Relaxed structures from a DFT study of interstitial H in amorphous In-Ga-Zn oxide (In:Ga:Zn = 10:1:1)

They can include metastable forms and reference structures, such as a clean host or a free molecule. Learned potentials proposed many of the starting structures, and made any amorphous part.

A periodic cell (Ga6In60O105Zn6), relaxed in r2SCAN:
177
Lattice="13.3499 0 0 0 13.3499 0 0 0 13.3499" pbc="T T T"
O 10.994 8.476 0.03
O 3.611 3.519 0.099
O 7.335 3.622 0.062
In 10.344 12.83 0.307
O 9.431 5.829 0.41
O 11.61 11.095 0.434
Zn 0.568 0.53 0.556
In 7.565 1.48 0.583
O 0.356 4.119 0.704
O 6.211 9.743 0.705
In 3.998 1.464 0.88
In 2.235 5.042 0.936
In 12.184 2.699 1.029
O 0.774 9.153 1.006
O 3.973 12.607 1.012
O 1.374 12.235 1.115
O 5.704 5.435 1.396
In 12.803 7.482 1.415
Zn 0.019 10.941 1.478
O 4.126 7.928 1.691
In 10.393 9.523 1.737
O 8.673 10.482 1.717
In 5.646 11.626 1.701
O 7.171 13.111 1.794
O 5.429 2.383 2.178
Ga 9.618 6.147 2.177
O 13.193 1.327 2.299
In 6.916 4.118 2.331
O 1.252 6.74 2.252
O 10.133 13.213 2.306
In 2.373 8.723 2.406
O 10.954 3.383 2.517
In 7.252 8.988 2.48
O 7.977 2.287 2.587
O 11.445 6.225 2.578
O 9.1 7.881 2.561
O 2.833 1.519 2.656
O 3.168 4.886 2.834
In 4.767 6.4 3
O 11.969 8.917 2.955
In 2.771 12.484 2.963
In 8.595 12.017 3.131
O 12.738 11.788 3.156
O 8.604 5.101 3.329
O 2.753 10.457 3.366
O 6.668 10.746 3.43
In 11.813 0.252 3.507
In 6.395 0.975 3.5
O 4.89 12.76 3.524
In 4.039 3.112 3.628
O 0.628 3.891 3.716
O 6.426 7.476 3.653
In 12.082 4.585 3.847
In 9.534 2.724 3.865
In 1.216 1.911 3.958
O 5.609 4.596 4.075
In 1.662 5.745 4.117
O 3.14 7.493 4.169
Zn 11.565 7.426 4.268
In 11.934 10.49 4.492
O 9.902 10.916 4.464
O 7.628 13.051 4.746
O 10.37 1.029 4.838
In 8.048 6.769 4.782
O 2.134 0.016 4.858
O 12.993 6.209 4.945
O 5.343 1.956 5.043
In 5.835 11.717 5.142
O 13.005 1.147 5.191
O 2.763 2.685 5.313
O 10.896 3.747 5.377
O 8.145 2.785 5.492
O 10.066 6.673 5.463
Ga 3.659 8.54 5.529
O 7.987 8.714 5.611
In 6.277 3.666 5.842
O 11.907 8.759 5.798
O 4.83 9.95 5.846
Zn 3.818 0.965 5.919
O 2.086 5.489 6.123
O 13.108 11.197 6.052
In 8.949 0.52 6.263
In 9.077 10.451 6.314
In 0.713 12.972 6.34
O 7.387 5.458 6.385
O 2.372 9.406 6.549
O 4.545 12.633 6.513
In 11.846 2.16 6.666
In 9.267 4.136 6.66
Ga 10.671 7.735 6.836
O 4.585 7.583 6.913
In 6.392 8.954 6.888
In 0.313 9.368 6.866
O 7.095 10.982 6.923
In 0.157 5.739 6.956
In 2.89 3.81 7.063
O 9.999 12.127 7.249
O 4.965 4.276 7.409
In 3.532 11.037 7.396
O 9.917 2.137 7.538
O 13.092 3.717 7.475
O 7.529 0.453 7.715
O 9.831 9.07 7.75
O 12.709 0.481 7.844
O 0.885 7.535 7.836
O 3.771 1.885 7.882
O 11.76 6.739 7.934
In 5.854 6.113 7.957
O 1.907 12.32 8.046
O 9.364 5.02 8.456
In 2.872 7.842 8.512
O 7.003 7.939 8.579
O 12.986 9.923 8.736
In 6.729 12.174 8.664
O 7.19 3.064 8.784
O 2.172 4.698 8.803
In 11.342 12.093 8.828
O 4.715 11.868 9.119
In 3.236 0.222 9.179
In 8.573 1.507 9.208
In 5.165 2.925 9.187
O 2.91 9.842 9.198
In 0.476 3.678 9.474
O 4.342 6.774 9.523
Ga 0.029 0.774 9.6
In 10.795 5.859 9.605
In 13.057 7.929 9.705
In 9.194 9.268 9.686
O 1.673 1.583 9.82
Ga 8.169 4.411 9.751
O 6.691 5.451 9.815
O 7.813 10.858 9.942
In 1.087 10.963 9.909
O 10.177 0.28 10.041
O 12.425 2.247 10.159
O 12.67 5.391 10.222
O 12.946 12.455 10.197
O 7.272 0.203 10.402
O 1.654 7.366 10.388
O 10.569 10.763 10.367
O 4.484 1.24 10.534
O 10.942 7.871 10.467
In 6.406 7.411 10.554
O 9.112 3.005 10.705
In 2.931 5.619 10.686
Zn 8.97 12.3 10.807
O 4.36 3.957 10.883
In 4.144 10.597 10.862
O 2.553 12.055 11.01
O 9.273 5.588 11.079
O 5.631 9.192 11.306
O 0.178 9.517 11.318
O 1.451 4.091 11.368
Ga 5.779 0.23 11.481
In 10.896 1.764 11.463
O 8.26 8.511 11.456
In 2.828 2.503 11.582
In 11.642 10.015 11.985
O 5.555 11.834 11.993
In 13.029 4.918 12.249
In 7.199 10.422 12.178
O 5.766 6.588 12.323
In 9.708 7.274 12.279
In 1.535 8.196 12.409
O 3.17 9.495 12.488
O 11.29 3.632 12.63
In 9.207 4.064 12.625
O 8.859 11.706 12.602
In 5.385 4.606 12.844
O 2.843 6.39 12.761
O 13.204 6.879 12.825
Zn 2.631 12.297 12.939
O 2.269 1.044 12.952
O 5.749 1.297 12.954
O 9.418 1.341 13.02
O 12.09 0.866 13.123
In 4.744 8.226 13.13

A periodic cell (Ga6HIn60O105Zn6, charge -1), relaxed in r2SCAN:
178
Lattice="13.3499 0 0 0 13.3499 0 0 0 13.3499" pbc="T T T"
O 11.027 8.458 0.048
O 7.311 3.654 0.127
O 3.589 3.492 0.166
In 10.38 12.829 0.267
O 9.464 5.856 0.44
O 11.654 11.071 0.356
Zn 0.589 0.488 0.625
In 7.573 1.515 0.626
O 0.332 4.084 0.73
O 6.231 9.762 0.735
In 4.01 1.452 0.951
In 12.144 2.653 1.014
In 2.209 5.016 0.985
O 0.785 9.144 0.986
O 3.981 12.563 1.099
O 1.411 12.177 1.23
In 12.757 7.486 1.379
O 5.653 5.435 1.461
Zn 13.329 10.922 1.487
O 4.13 7.938 1.713
In 10.404 9.568 1.713
O 8.683 10.528 1.666
In 5.712 11.639 1.732
O 7.204 13.135 1.835
Ga 9.61 6.186 2.21
O 13.201 1.319 2.303
O 5.423 2.386 2.255
O 1.196 6.691 2.252
In 2.309 8.618 2.33
O 10.216 13.142 2.281
In 6.9 4.138 2.39
O 10.95 3.389 2.507
In 7.297 9.002 2.485
O 7.978 2.307 2.636
O 9.136 7.931 2.571
O 2.862 1.483 2.736
O 11.434 6.243 2.656
O 3.177 4.909 2.894
O 11.984 8.934 2.886
In 2.825 12.462 3.03
In 4.753 6.436 3.082
In 8.651 12.028 3.145
O 12.829 11.752 3.241
O 8.58 5.155 3.345
In 11.852 0.205 3.521
O 2.885 10.311 3.482
O 6.747 10.755 3.46
In 6.425 0.983 3.557
O 6.449 7.491 3.638
O 4.932 12.734 3.585
In 4.049 3.127 3.712
O 0.699 3.891 3.732
In 12.144 4.555 3.815
In 9.572 2.693 3.892
In 1.223 1.889 3.98
O 5.612 4.61 4.156
In 1.686 5.795 4.169
O 3.091 7.598 4.194
Zn 11.68 7.442 4.265
O 9.941 10.873 4.432
In 11.994 10.429 4.535
O 10.361 0.962 4.798
In 7.974 6.714 4.84
H 0.518 9.294 4.757
O 7.691 13.063 4.774
O 2.142 13.225 4.906
O 13.011 6.181 4.987
Ga 3.376 9.254 4.979
O 5.381 1.957 5.11
O 13.014 1.112 5.152
In 5.95 11.736 5.207
O 10.999 3.687 5.343
O 2.774 2.575 5.37
O 8.218 2.959 5.491
O 9.924 6.38 5.722
O 8.004 8.636 5.685
O 11.642 8.679 5.772
O 4.869 9.991 5.778
In 6.317 3.654 5.934
Zn 3.875 0.941 6.016
O 2.135 5.405 6.139
In 9.078 0.446 6.332
In 9.085 10.37 6.275
O 12.757 11.278 6.389
In 0.694 12.924 6.366
O 7.289 5.502 6.481
In 9.385 4.325 6.58
In 0.359 9.248 6.622
O 2.443 9.572 6.556
O 4.669 12.65 6.595
In 11.887 2.172 6.678
Ga 10.593 7.632 6.905
In 6.352 8.907 6.91
In 0.218 5.695 6.995
O 7.112 10.93 6.974
In 2.874 3.723 7.112
O 4.734 7.584 7.074
O 9.976 12.014 7.273
O 9.946 2.12 7.512
O 13.134 3.708 7.497
O 4.931 4.182 7.475
In 3.622 11.07 7.476
O 7.569 0.453 7.682
O 0.99 7.519 7.741
O 12.87 0.633 7.769
O 9.926 9.094 7.795
O 3.732 1.814 7.976
In 5.781 6.041 8.001
O 11.814 6.73 7.986
O 1.931 12.27 8.072
In 2.984 7.852 8.388
In 11.6 11.406 8.425
O 9.421 4.961 8.49
O 13.069 9.772 8.594
O 7.18 8.177 8.746
In 6.712 12.232 8.678
O 7.159 3.071 8.796
O 2.162 4.622 8.841
In 8.566 1.517 9.214
O 2.965 9.802 9.236
O 4.706 11.89 9.204
In 3.134 0.197 9.299
In 5.156 2.843 9.265
In 0.479 3.559 9.509
Ga 13.226 0.679 9.583
O 4.336 6.774 9.605
In 13.086 7.855 9.629
In 8.939 9.228 9.602
Ga 8.164 4.41 9.744
In 10.82 5.826 9.665
O 6.729 5.512 9.792
O 1.553 1.491 9.937
In 1.139 10.886 9.862
O 12.885 12.272 9.946
O 7.788 10.958 10.004
O 10.114 0.382 10.121
O 12.361 2.196 10.166
O 12.687 5.286 10.231
O 10.563 10.616 10.219
O 7.095 0.328 10.319
O 1.648 7.323 10.351
O 11.032 7.806 10.533
In 6.382 7.429 10.576
O 4.373 1.236 10.653
In 2.91 5.59 10.684
Zn 9.235 12.165 10.661
O 9.03 3.035 10.766
O 4.374 3.952 10.942
In 4.158 10.592 10.916
O 9.252 5.608 11.102
O 2.524 12.009 11.073
O 0.188 9.489 11.254
O 1.453 4.048 11.402
O 5.658 9.219 11.362
Ga 5.748 0.243 11.526
In 10.828 1.796 11.485
O 8.281 8.567 11.532
In 2.803 2.475 11.662
In 11.617 9.932 11.893
O 5.549 11.851 12.081
In 7.245 10.486 12.197
In 13.032 4.886 12.263
In 9.721 7.289 12.278
O 5.807 6.599 12.371
In 1.543 8.155 12.353
O 3.171 9.46 12.521
O 8.96 11.726 12.514
O 11.269 3.642 12.639
In 9.176 4.098 12.661
O 2.835 6.344 12.782
O 13.229 6.849 12.828
In 5.346 4.631 12.898
O 2.283 0.994 13.041
O 5.747 1.285 13.026
Zn 2.642 12.261 13.007
O 12.119 0.836 13.117
O 9.455 1.417 13.145
In 4.787 8.244 13.167

A periodic cell (Ga6HIn60O105Zn6, charge -1), relaxed in HSE06:
178
Lattice="13.3499 0 0 0 13.3499 0 0 0 13.3499" pbc="T T T"
O 11.03 8.478 0.009
O 7.326 3.663 0.122
O 3.6 3.486 0.161
O 11.662 11.077 0.338
In 10.366 12.819 0.281
O 9.49 5.877 0.415
Zn 0.59 0.494 0.643
In 7.58 1.535 0.645
O 0.333 4.062 0.727
O 6.248 9.793 0.737
In 4.022 1.457 0.964
In 12.135 2.649 1.031
In 2.203 4.989 0.985
O 0.797 9.126 0.987
O 3.995 12.562 1.113
O 1.412 12.177 1.234
In 12.767 7.483 1.383
O 5.655 5.418 1.455
Zn 13.332 10.915 1.499
O 4.104 7.914 1.674
In 10.412 9.578 1.665
O 8.714 10.564 1.717
In 5.732 11.666 1.753
O 7.215 13.157 1.86
Ga 9.611 6.22 2.187
O 13.203 1.324 2.313
O 5.434 2.387 2.267
O 1.186 6.687 2.271
In 2.309 8.597 2.331
O 10.225 13.14 2.284
In 6.907 4.149 2.397
O 10.958 3.363 2.542
O 9.143 7.967 2.501
In 7.32 9.037 2.483
O 2.873 1.524 2.736
O 7.98 2.333 2.655
O 11.435 6.241 2.657
O 3.175 4.908 2.883
O 11.975 8.946 2.862
In 4.757 6.445 3.05
In 2.832 12.448 3.023
O 12.765 11.738 3.239
In 8.669 12.055 3.179
O 8.552 5.224 3.318
In 11.854 0.216 3.52
O 2.887 10.296 3.459
O 6.741 10.769 3.459
In 6.429 0.989 3.567
O 6.455 7.506 3.586
O 4.933 12.746 3.59
In 4.05 3.13 3.707
O 0.697 3.874 3.761
In 12.146 4.546 3.82
In 9.576 2.667 3.92
In 1.229 1.868 3.995
O 5.596 4.632 4.137
In 1.691 5.775 4.164
Zn 11.743 7.463 4.242
O 3.106 7.598 4.185
In 11.956 10.437 4.549
O 9.916 10.89 4.489
O 10.315 0.917 4.774
In 7.937 6.732 4.834
H 0.493 9.275 4.75
O 7.679 13.067 4.792
O 2.024 13.209 4.81
O 13.016 6.168 4.986
Ga 3.375 9.262 4.966
O 5.424 2.003 5.109
O 12.976 1.136 5.154
In 5.947 11.735 5.204
O 2.805 2.555 5.39
O 11.004 3.686 5.351
O 8.23 3.079 5.479
O 9.883 6.394 5.741
O 7.956 8.64 5.687
O 11.637 8.676 5.767
O 4.865 9.993 5.777
In 6.321 3.719 5.911
Zn 3.979 1.012 6.085
O 2.124 5.378 6.13
In 9.053 10.344 6.296
In 9.123 0.377 6.364
O 12.759 11.275 6.39
In 0.68 12.928 6.352
O 7.236 5.567 6.481
O 2.431 9.623 6.519
O 4.636 12.646 6.55
In 9.405 4.393 6.552
In 0.374 9.251 6.606
In 11.894 2.193 6.701
Ga 10.607 7.627 6.903
In 6.324 8.916 6.924
In 0.227 5.697 6.99
O 7.095 10.931 6.985
In 2.892 3.728 7.115
O 4.707 7.609 7.122
O 9.986 11.957 7.3
O 9.961 2.045 7.498
O 13.096 3.744 7.528
O 4.941 4.182 7.477
In 3.607 11.085 7.459
O 7.605 0.423 7.696
O 1.006 7.522 7.723
O 12.945 0.693 7.758
O 9.898 9.061 7.798
O 3.764 1.819 8.006
In 5.745 6.048 8.012
O 11.826 6.722 7.98
O 1.941 12.288 8.062
In 2.973 7.851 8.43
In 11.606 11.344 8.424
O 9.451 4.909 8.485
O 13.086 9.757 8.58
In 6.714 12.235 8.695
O 7.152 3.061 8.847
O 2.161 4.572 8.847
O 7.141 8.225 8.764
In 8.569 1.514 9.22
O 2.958 9.806 9.224
O 4.702 11.885 9.176
In 3.139 0.195 9.307
In 5.158 2.845 9.287
In 0.466 3.536 9.517
Ga 13.241 0.664 9.574
O 4.31 6.748 9.62
In 13.082 7.863 9.615
In 8.905 9.24 9.592
Ga 8.172 4.411 9.738
In 10.836 5.803 9.652
O 6.762 5.55 9.76
In 1.147 10.882 9.858
O 12.891 12.253 9.898
O 1.565 1.468 9.952
O 7.799 10.975 10.007
O 10.094 0.394 10.153
O 12.375 2.158 10.195
O 10.573 10.581 10.217
O 7.068 0.341 10.307
O 12.663 5.218 10.256
O 1.62 7.296 10.339
O 11.077 7.76 10.52
In 6.375 7.432 10.581
O 4.363 1.236 10.669
In 2.89 5.561 10.686
Zn 9.265 12.149 10.676
O 9.043 3.044 10.773
O 4.381 3.95 10.95
In 4.159 10.589 10.901
O 9.264 5.613 11.082
O 2.529 11.989 11.072
O 0.197 9.485 11.244
O 1.447 4.019 11.4
O 5.67 9.231 11.361
Ga 5.747 0.252 11.534
In 10.825 1.795 11.506
O 8.289 8.554 11.508
In 2.803 2.466 11.67
In 11.64 9.942 11.89
O 5.545 11.85 12.047
In 9.746 7.295 12.243
In 7.241 10.5 12.181
In 13.033 4.869 12.274
In 1.537 8.122 12.344
O 5.764 6.61 12.361
O 3.175 9.408 12.467
O 8.976 11.681 12.521
In 9.177 4.127 12.645
O 11.255 3.632 12.666
O 2.772 6.293 12.768
O 13.219 6.829 12.846
In 5.34 4.639 12.903
Zn 2.647 12.283 13.012
O 12.105 0.844 13.143
O 2.298 0.997 13.056
O 5.761 1.263 13.05
O 9.431 1.365 13.136
In 4.81 8.284 13.167

A periodic cell (Ga6HIn60O105Zn6, charge +1), relaxed in r2SCAN:
178
Lattice="13.3499 0 0 0 13.3499 0 0 0 13.3499" pbc="T T T"
O 11.004 8.474 0.046
O 3.601 3.514 0.134
O 7.336 3.633 0.096
In 10.332 12.823 0.31
O 9.419 5.862 0.404
O 11.609 11.098 0.443
Zn 0.542 0.521 0.521
In 7.586 1.503 0.596
O 0.334 4.09 0.707
O 6.206 9.753 0.692
In 4 1.485 0.906
In 12.132 2.684 1.007
In 2.213 5.031 0.954
O 0.769 9.142 0.995
O 4.007 12.618 0.954
O 1.37 12.227 1.059
O 5.705 5.428 1.425
In 12.786 7.485 1.395
Zn 0.027 10.928 1.471
O 4.103 7.895 1.67
In 10.401 9.532 1.747
O 8.682 10.49 1.707
In 5.697 11.654 1.659
O 7.204 13.131 1.796
O 5.387 2.383 2.241
Ga 9.595 6.171 2.171
O 1.24 6.721 2.231
O 13.179 1.33 2.292
O 10.153 13.224 2.318
In 6.914 4.126 2.382
In 2.365 8.705 2.381
O 10.926 3.389 2.505
In 7.243 9.01 2.455
O 7.971 2.3 2.626
O 11.423 6.246 2.594
O 9.091 7.896 2.632
O 2.815 1.387 2.746
In 2.818 12.47 2.8
O 3.165 4.842 2.864
In 4.747 6.392 3.01
O 11.973 8.913 2.96
In 8.612 12.022 3.135
O 12.749 11.745 3.158
O 8.583 5.159 3.344
O 2.724 10.459 3.308
O 6.692 10.772 3.413
In 11.852 0.211 3.509
In 6.409 0.972 3.51
O 4.907 12.763 3.498
O 6.367 7.536 3.633
In 4.052 3.097 3.725
O 0.646 3.935 3.662
In 12.092 4.592 3.797
In 1.176 1.989 3.887
In 9.569 2.669 3.891
O 5.599 4.611 4.119
In 1.667 5.78 4.109
O 3.105 7.506 4.173
Zn 11.598 7.413 4.274
In 11.908 10.476 4.503
O 9.889 10.919 4.476
In 8.002 6.844 4.726
O 7.667 13.083 4.75
H 1.996 11.593 4.801
O 10.47 1.017 4.874
O 2.018 12.572 4.873
O 13.003 6.198 4.952
O 5.446 2.01 5.096
In 5.854 11.71 5.122
O 13.15 1.111 5.206
O 2.761 2.437 5.367
O 10.989 3.736 5.355
O 8.262 2.989 5.516
Ga 3.588 8.588 5.531
O 10.005 6.55 5.582
O 7.97 8.737 5.603
O 11.852 8.714 5.786
O 4.811 9.961 5.833
In 6.363 3.733 5.899
O 2.095 5.357 6.078
O 12.95 11.187 6.146
Zn 4.107 1.06 6.159
In 9.008 0.478 6.297
In 9.067 10.434 6.328
O 7.336 5.6 6.385
O 2.281 9.591 6.379
In 0.629 12.931 6.448
In 9.369 4.527 6.452
O 4.594 12.638 6.507
In 11.837 2.157 6.663
O 4.464 7.628 6.944
Ga 10.671 7.711 6.876
In 6.36 8.965 6.881
In 0.28 9.343 6.863
O 7.083 10.981 6.911
In 0.198 5.702 6.957
In 2.882 3.736 7.08
O 9.972 12.089 7.284
O 4.95 4.271 7.412
In 3.516 11.069 7.376
O 9.954 1.991 7.538
O 13.114 3.689 7.48
O 7.501 0.456 7.683
O 0.948 7.518 7.765
O 9.798 9.033 7.76
O 12.675 0.49 7.889
O 3.798 1.884 7.971
In 5.79 6.138 7.959
O 11.799 6.732 7.95
O 1.905 12.341 8.069
O 9.438 4.929 8.423
In 2.884 7.821 8.554
O 6.926 7.943 8.564
O 7.174 3.059 8.749
In 6.722 12.185 8.65
O 2.171 4.683 8.8
O 13.009 9.843 8.756
In 11.3 12.145 8.866
O 4.706 11.871 9.11
In 8.579 1.52 9.156
In 5.184 2.957 9.243
O 2.908 9.839 9.15
In 3.222 0.196 9.273
In 0.475 3.667 9.484
Ga 0.021 0.771 9.646
In 10.798 5.842 9.609
O 4.345 6.748 9.563
Ga 8.176 4.396 9.682
In 13.062 7.888 9.703
In 9.221 9.3 9.703
O 1.667 1.58 9.85
O 6.706 5.446 9.781
In 1.078 10.932 9.905
O 7.815 10.875 9.936
O 10.158 0.285 10.067
O 12.427 2.248 10.198
O 12.679 5.391 10.225
O 12.95 12.436 10.201
O 7.257 0.23 10.389
O 1.652 7.351 10.378
O 10.585 10.774 10.389
O 10.95 7.865 10.467
O 4.475 1.253 10.589
In 6.43 7.392 10.559
O 9.083 3.01 10.698
In 2.923 5.601 10.703
In 4.156 10.581 10.838
Zn 8.917 12.345 10.828
O 4.366 3.966 10.928
O 2.558 12.049 10.981
O 9.258 5.607 11.053
O 5.637 9.179 11.296
O 0.195 9.51 11.333
O 1.449 4.085 11.378
O 8.267 8.518 11.446
Ga 5.79 0.242 11.505
In 10.858 1.785 11.459
In 2.828 2.508 11.608
In 11.665 10.018 11.993
O 5.556 11.834 11.979
In 7.199 10.417 12.155
In 13.019 4.903 12.254
O 5.791 6.585 12.339
In 9.726 7.287 12.262
In 1.537 8.181 12.408
O 3.174 9.482 12.457
O 11.255 3.651 12.623
In 9.172 4.104 12.601
O 8.832 11.72 12.61
O 2.834 6.372 12.768
O 13.2 6.867 12.816
In 5.383 4.614 12.876
Zn 2.639 12.321 12.895
O 2.272 1.051 12.981
O 5.761 1.298 12.992
O 9.426 1.338 13.033
O 12.081 0.867 13.115
In 4.747 8.222 13.121

A periodic cell (Ga6HIn60O105Zn6, charge +1), relaxed in HSE06:
178
Lattice="13.3499 0 0 0 13.3499 0 0 0 13.3499" pbc="T T T"
O 3.61 3.506 0.126
O 7.353 3.642 0.087
In 10.315 12.808 0.338
O 9.442 5.893 0.376
O 11.625 11.118 0.447
Zn 0.545 0.539 0.546
In 7.593 1.525 0.611
O 0.338 4.068 0.697
O 6.228 9.782 0.69
In 4.01 1.488 0.91
In 12.125 2.693 1.037
In 2.207 5.009 0.951
O 0.773 9.127 0.998
O 4.027 12.619 0.962
O 1.377 12.242 1.066
O 5.696 5.409 1.413
In 12.802 7.478 1.413
Zn 0.052 10.93 1.504
O 4.078 7.886 1.634
In 10.417 9.54 1.704
In 5.727 11.684 1.665
O 8.725 10.53 1.76
O 7.221 13.156 1.818
Ga 9.596 6.207 2.147
O 5.39 2.379 2.246
O 1.238 6.721 2.25
O 13.182 1.343 2.317
O 10.157 13.232 2.334
In 6.918 4.141 2.381
In 2.367 8.7 2.38
In 7.271 9.048 2.444
O 7.97 2.328 2.646
O 10.929 3.362 2.552
O 11.421 6.241 2.594
O 9.103 7.935 2.569
O 2.814 1.396 2.75
In 2.836 12.475 2.799
O 3.16 4.842 2.851
In 4.745 6.404 2.974
O 11.957 8.923 2.954
O 12.698 11.745 3.167
In 8.628 12.044 3.173
O 8.556 5.226 3.313
O 2.663 10.47 3.277
O 6.693 10.788 3.409
In 11.857 0.226 3.514
In 6.412 0.98 3.519
O 4.92 12.769 3.499
O 6.377 7.548 3.559
In 4.057 3.104 3.713
O 0.632 3.931 3.67
In 12.083 4.586 3.816
In 1.183 1.994 3.906
In 9.564 2.648 3.932
O 5.59 4.63 4.095
In 1.667 5.766 4.104
O 3.117 7.505 4.164
Zn 11.614 7.418 4.267
In 11.879 10.481 4.515
O 9.877 10.952 4.546
In 7.964 6.866 4.706
H 1.929 11.612 4.756
O 1.975 12.585 4.842
O 7.665 13.093 4.766
O 10.458 0.997 4.88
O 12.998 6.186 4.954
O 5.467 2.042 5.088
In 5.851 11.703 5.119
O 13.149 1.127 5.226
O 2.784 2.46 5.359
O 10.978 3.743 5.377
O 8.271 3.09 5.522
Ga 3.576 8.578 5.538
O 9.984 6.588 5.572
O 7.929 8.74 5.595
O 11.859 8.717 5.79
O 4.807 9.952 5.827
In 6.361 3.782 5.869
O 2.078 5.329 6.065
O 12.975 11.171 6.122
Zn 4.149 1.078 6.165
In 9.048 0.384 6.329
In 9.362 4.628 6.413
O 7.307 5.65 6.369
O 2.281 9.602 6.368
In 9.044 10.4 6.356
In 0.616 12.924 6.447
O 4.573 12.627 6.469
In 11.827 2.165 6.682
O 4.426 7.626 6.95
Ga 10.688 7.715 6.877
In 6.335 8.966 6.88
In 0.295 9.34 6.853
O 7.072 10.972 6.92
In 0.203 5.69 6.951
In 2.903 3.739 7.077
O 9.986 12.029 7.322
O 4.965 4.27 7.408
In 3.508 11.075 7.36
O 13.071 3.703 7.503
O 9.976 1.869 7.553
O 7.536 0.417 7.705
O 0.956 7.505 7.743
O 9.753 8.984 7.768
O 12.686 0.489 7.898
O 11.802 6.715 7.938
O 3.814 1.883 7.976
In 5.753 6.146 7.971
O 1.919 12.354 8.054
O 9.456 4.875 8.406
In 2.869 7.823 8.566
O 6.834 7.943 8.555
In 6.733 12.168 8.667
O 7.16 3.035 8.812
O 2.156 4.633 8.795
O 13.064 9.813 8.751
In 11.28 12.205 8.908
O 2.919 9.839 9.14
O 4.711 11.868 9.089
In 8.584 1.518 9.161
In 3.233 0.19 9.27
In 5.174 2.948 9.251
In 0.451 3.652 9.489
In 10.801 5.82 9.584
O 4.302 6.72 9.559
Ga 0.044 0.758 9.651
Ga 8.179 4.391 9.673
In 13.057 7.896 9.691
In 9.279 9.331 9.722
O 6.73 5.47 9.762
O 1.686 1.557 9.858
In 1.091 10.918 9.907
O 7.85 10.881 9.937
O 10.152 0.292 10.108
O 12.444 2.214 10.233
O 12.645 5.335 10.246
O 12.97 12.422 10.189
O 7.255 0.229 10.397
O 1.616 7.327 10.368
O 10.968 7.837 10.429
O 10.643 10.768 10.391
O 4.473 1.246 10.593
In 6.441 7.393 10.559
O 9.103 3.016 10.703
In 2.895 5.577 10.692
In 4.161 10.573 10.824
O 4.359 3.958 10.923
Zn 8.883 12.384 10.873
O 9.273 5.614 11.033
O 2.568 12.027 10.98
O 5.655 9.183 11.291
O 0.207 9.507 11.337
O 1.437 4.062 11.369
O 8.283 8.504 11.409
Ga 5.789 0.245 11.511
In 10.861 1.79 11.492
In 2.825 2.503 11.607
O 5.562 11.827 11.947
In 11.709 10.06 12.008
In 7.202 10.415 12.134
In 9.757 7.298 12.225
In 13.016 4.891 12.263
O 5.753 6.593 12.322
In 1.529 8.149 12.403
O 3.178 9.426 12.407
In 9.171 4.14 12.582
O 8.857 11.658 12.615
O 11.236 3.645 12.658
O 2.775 6.325 12.752
O 13.183 6.847 12.843
In 5.37 4.623 12.87
Zn 2.642 12.344 12.897
O 2.289 1.059 12.988
O 5.777 1.278 13.01
O 9.395 1.265 13.01
In 4.766 8.251 13.115
O 12.069 0.889 13.155
O 11.001 8.512 13.347
